Relaxed structures from a DFT study of the gas-phase silylation RhCl(CO)2 + SiH2Cl2 → Rh(SiHCl2)(CO)2 + HCl

They can include metastable forms and fragments. Learned potentials proposed many of the starting structures.

A free molecule (2 C, 2 Cl, 1 H, 2 O, 1 Rh and 1 Si atoms, singlet), relaxed in ωB97X-D3(BJ):
9
pbc="F F F"
Rh 0.176 0.506 -0.144
C 0.841 2.359 -0.414
O 1.231 3.412 -0.566
C 1.781 -0.384 -0.182
O 2.77 -0.958 -0.203
Cl -1.521 -2.089 2.038
Si -1.187 -1.261 0.199
H -1.816 -2.184 -0.769
Cl -2.276 0.6 0.04

An intermediate (2 C, 3 Cl, 2 H, 2 O, 1 Rh and 1 Si atoms, singlet), relaxed in ωB97X-D3(BJ):
11
pbc="F F F"
Rh -0.007 -0.203 0.872
C 0.406 1.667 1.277
O 0.658 2.734 1.535
C -0.389 -2.082 0.54
O -0.6 -3.174 0.358
Cl 1.578 -0.841 2.446
Cl 1.721 -0.053 -2.016
Si -0.194 0.238 -1.346
H -1.402 0.209 0.287
H -1.058 -0.658 -2.137
Cl -0.713 2.164 -1.815
